Relaxed point defects in ZnO (P63mc)

Each is one defect in a periodic cell, named by the atoms that it adds and removes. Nearby atoms may have rearranged, and its site needn't be the most stable one. Unless it was free, the lattice is the bulk crystal's, which may come from another functional.

Cu in place of one Zn atom (CuO36Zn35, charge +1, atomic moments summing to 1.9 μB), loosely relaxed in HSE06:
72
Lattice="9.7045 0 0 4.8523 8.4044 0 0 0 10.4244" pbc="T T T"
Zn 6.473 1.888 0.008
Zn 8.051 4.689 0.018
Zn 11.345 4.686 0.011
Zn 6.481 7.418 0.002
Zn 9.712 7.471 0.009
Zn 12.964 7.452 0.009
O 9.694 1.904 1.853
O 3.224 1.868 1.962
O 6.475 1.873 1.971
O 4.846 4.667 1.971
O 8.076 4.677 1.98
O 11.32 4.673 1.973
O 6.463 7.477 1.969
O 9.709 7.474 1.98
O 12.948 7.486 1.971
Zn 1.623 0.928 2.592
Zn 4.85 0.938 2.607
Zn 8.073 0.936 2.605
Zn 3.234 3.735 2.611
Zn 6.459 3.741 2.617
Zn 9.695 3.779 2.612
Zn 4.851 6.529 2.609
Zn 8.086 6.549 2.613
Zn 11.328 6.545 2.615
O 1.607 0.944 4.557
O 4.862 0.942 4.583
O 8.107 0.946 4.568
O 3.233 3.736 4.585
O 6.478 3.734 4.591
O 9.711 3.733 4.574
O 4.854 6.54 4.582
O 8.094 6.542 4.587
O 11.335 6.541 4.59
Zn 3.238 1.867 5.202
Zn 6.48 1.869 5.216
Zn 9.713 1.878 5.225
Zn 4.856 4.67 5.204
Zn 8.093 4.676 5.213
Zn 11.328 4.675 5.218
Zn 6.473 7.474 5.199
Zn 9.714 7.477 5.208
Zn 12.95 7.479 5.214
O 3.236 1.856 7.19
O 6.489 1.858 7.208
O 9.723 1.868 7.212
O 4.849 4.659 7.186
O 8.098 4.658 7.201
O 11.311 4.662 7.21
O 6.472 7.46 7.183
O 9.71 7.468 7.19
O 12.947 7.481 7.207
Zn 1.635 0.91 7.792
Zn 4.859 0.928 7.8
Zn 8.107 0.937 7.795
Zn 3.236 3.727 7.803
Zn 6.466 3.736 7.804
Zn 9.703 3.733 7.817
Zn 4.857 6.522 7.801
Zn 8.094 6.533 7.8
Zn 11.325 6.538 7.802
O 1.597 0.902 9.804
O 4.88 0.934 9.791
O 8.187 0.985 9.835
O 3.217 3.718 9.788
O 6.471 3.733 9.788
O 4.856 6.527 9.785
O 8.109 6.532 9.785
O 11.34 6.548 9.794
O 9.681 3.685 9.856
Zn 3.256 1.859 10.418
Cu 9.776 1.88 10.399
Zn 4.842 4.656 10.421

Cu in place of one Zn atom (CuO36Zn35, atomic moments summing to 1 μB), relaxed in HSE06:
72
Lattice="9.7045 0 0 4.8523 8.4044 0 0 0 10.4244" pbc="T T T"
Cu 9.711 1.883 0.035
Zn 8.077 4.675 0.007
Zn 11.323 4.667 0.002
Zn 6.472 7.455 0.001
O 9.739 1.898 1.931
O 3.248 1.871 1.977
O 6.485 1.871 1.97
O 4.854 4.668 1.977
O 8.085 4.675 1.985
O 11.334 4.682 1.981
O 6.472 7.471 1.981
O 9.71 7.473 1.977
O 12.951 7.483 1.971
Zn 1.634 0.933 2.595
Zn 4.866 0.937 2.598
Zn 8.109 0.947 2.585
Zn 3.237 3.735 2.608
Zn 6.47 3.736 2.606
Zn 9.712 3.761 2.601
Zn 4.854 6.535 2.602
Zn 8.09 6.542 2.608
Zn 11.333 6.549 2.602
O 1.622 0.939 4.573
O 4.862 0.938 4.578
O 8.106 0.943 4.563
O 3.239 3.737 4.587
O 6.477 3.74 4.584
O 9.713 3.739 4.577
O 4.86 6.537 4.579
O 8.095 6.541 4.587
O 11.331 6.542 4.582
Zn 3.242 1.868 5.211
Zn 6.483 1.87 5.201
Zn 9.717 1.877 5.216
Zn 4.858 4.672 5.211
Zn 8.097 4.672 5.215
Zn 11.328 4.675 5.217
Zn 6.475 7.476 5.209
Zn 9.714 7.476 5.212
Zn 12.951 7.479 5.2
O 3.232 1.86 7.19
O 6.472 1.865 7.179
O 9.712 1.866 7.195
O 4.853 4.662 7.189
O 8.094 4.664 7.195
O 11.317 4.661 7.198
O 6.472 7.467 7.187
O 9.709 7.469 7.19
O 12.943 7.464 7.178
Zn 1.618 0.924 7.834
Zn 4.854 0.933 7.814
Zn 8.088 0.926 7.802
Zn 3.234 3.728 7.814
Zn 6.472 3.73 7.811
Zn 9.703 3.727 7.841
Zn 4.854 6.531 7.81
Zn 8.091 6.534 7.816
Zn 11.325 6.533 7.814
O 1.62 0.906 9.811
O 4.856 0.936 9.793
O 8.086 0.923 9.769
O 3.232 3.729 9.793
O 6.47 3.733 9.79
O 9.69 3.736 9.828
O 4.854 6.527 9.789
O 8.095 6.535 9.793
O 11.328 6.532 9.793
Zn 3.229 1.859 10.42
Zn 6.485 1.863 10.41
Zn 4.851 4.662 10.421
Zn 9.712 7.472 10.42
Zn 12.947 7.474 10.412

Cu in place of one Zn atom (CuO36Zn35, charge -1), loosely relaxed in HSE06:
72
Lattice="9.7045 0 0 4.8523 8.4044 0 0 0 10.4244" pbc="T T T"
Zn 4.854 4.675 0.005
Cu 9.859 1.884 0.064
O 3.24 1.865 1.983
O 6.455 1.868 1.984
O 4.849 4.668 1.987
O 8.078 4.673 1.983
O 11.323 4.673 1.984
O 6.471 7.459 1.983
O 9.704 7.468 1.975
O 12.932 7.458 1.983
O 9.689 1.863 2.112
Zn 1.605 0.935 2.579
Zn 4.849 0.929 2.598
Zn 8.081 0.93 2.584
Zn 3.226 3.729 2.595
Zn 6.47 3.73 2.599
Zn 9.701 3.724 2.581
Zn 4.847 6.541 2.597
Zn 8.087 6.534 2.595
Zn 11.318 6.533 2.597
O 1.638 0.926 4.578
O 4.859 0.932 4.58
O 8.071 0.925 4.582
O 3.242 3.74 4.578
O 6.469 3.738 4.582
O 9.709 3.756 4.582
O 4.853 6.536 4.579
O 8.097 6.54 4.578
O 11.324 6.541 4.581
Zn 3.241 1.87 5.205
Zn 6.475 1.869 5.217
Zn 9.707 1.868 5.156
Zn 4.856 4.674 5.216
Zn 8.092 4.673 5.208
Zn 11.326 4.673 5.209
Zn 6.476 7.47 5.203
Zn 9.711 7.473 5.221
Zn 12.942 7.474 5.216
O 9.709 1.867 7.127
O 3.248 1.872 7.174
O 6.471 1.87 7.187
O 4.852 4.67 7.191
O 8.082 4.671 7.178
O 11.329 4.674 7.18
O 6.472 7.457 7.172
O 9.707 7.471 7.198
O 12.941 7.471 7.186
Zn 1.606 0.938 7.8
Zn 4.855 0.938 7.837
Zn 8.112 0.948 7.844
Zn 3.23 3.732 7.821
Zn 6.473 3.733 7.824
Zn 9.704 3.714 7.822
Zn 4.852 6.543 7.823
Zn 8.085 6.533 7.836
Zn 11.328 6.535 7.838
O 1.733 0.865 9.722
O 9.704 3.827 9.748
O 4.867 0.945 9.808
O 8.051 0.916 9.771
O 3.249 3.743 9.794
O 6.462 3.744 9.798
O 4.856 6.53 9.796
O 8.092 6.532 9.806
O 11.34 6.537 9.809
Zn 3.223 1.868 10.418
Zn 6.515 1.867 10.418
Zn 8.106 4.648 10.419
Zn 11.31 4.649 10.418
Zn 6.467 7.484 10.42
Zn 9.715 7.473 10.41
Zn 12.96 7.514 10.417

Cu in place of one Zn atom (CuO36Zn35, charge -3), loosely relaxed in HSE06:
72
Lattice="9.7045 0 0 4.8523 8.4044 0 0 0 10.4244" pbc="T T T"
Zn 4.871 4.663 0
Cu 9.626 1.964 0.087
O 3.261 1.862 1.975
O 6.48 1.859 1.975
O 4.871 4.661 1.979
O 8.103 4.666 1.976
O 11.346 4.666 1.975
O 6.491 7.452 1.976
O 9.722 7.464 1.968
O 12.956 7.452 1.976
O 9.729 1.847 2.128
Zn 1.644 0.918 2.587
Zn 4.868 0.924 2.596
Zn 8.103 0.921 2.585
Zn 3.25 3.723 2.597
Zn 6.491 3.723 2.594
Zn 9.724 3.72 2.582
Zn 4.872 6.531 2.598
Zn 8.107 6.528 2.595
Zn 11.335 6.53 2.593
O 1.651 0.917 4.581
O 4.864 0.924 4.577
O 8.085 0.917 4.581
O 3.253 3.727 4.577
O 6.483 3.728 4.574
O 9.721 3.747 4.579
O 4.871 6.53 4.578
O 8.105 6.536 4.576
O 11.333 6.535 4.573
Zn 3.25 1.86 5.218
Zn 6.482 1.86 5.206
Zn 9.722 1.86 5.151
Zn 4.87 4.664 5.209
Zn 8.104 4.667 5.2
Zn 11.341 4.668 5.202
Zn 6.489 7.466 5.217
Zn 9.721 7.466 5.221
Zn 12.955 7.462 5.207
O 9.716 1.865 7.126
O 3.248 1.864 7.188
O 6.476 1.864 7.177
O 4.867 4.664 7.185
O 8.092 4.671 7.171
O 11.347 4.67 7.172
O 6.483 7.467 7.188
O 9.718 7.465 7.199
O 12.954 7.458 7.177
Zn 1.604 0.943 7.839
Zn 4.864 0.933 7.832
Zn 8.116 0.937 7.808
Zn 3.246 3.729 7.817
Zn 6.487 3.726 7.813
Zn 9.718 3.715 7.793
Zn 4.865 6.534 7.817
Zn 8.094 6.528 7.832
Zn 11.339 6.529 7.83
O 8.02 0.876 9.736
O 9.725 3.853 9.718
O 1.668 0.907 9.769
O 4.858 0.936 9.802
O 3.26 3.735 9.791
O 6.477 3.732 9.787
O 4.867 6.519 9.791
O 8.088 6.536 9.802
O 11.342 6.533 9.801
Zn 3.212 1.86 10.413
Zn 6.507 1.859 10.413
Zn 8.113 4.647 10.415
Zn 11.332 4.651 10.415
Zn 6.469 7.5 10.414
Zn 9.717 7.466 10.407
Zn 12.969 7.484 10.416
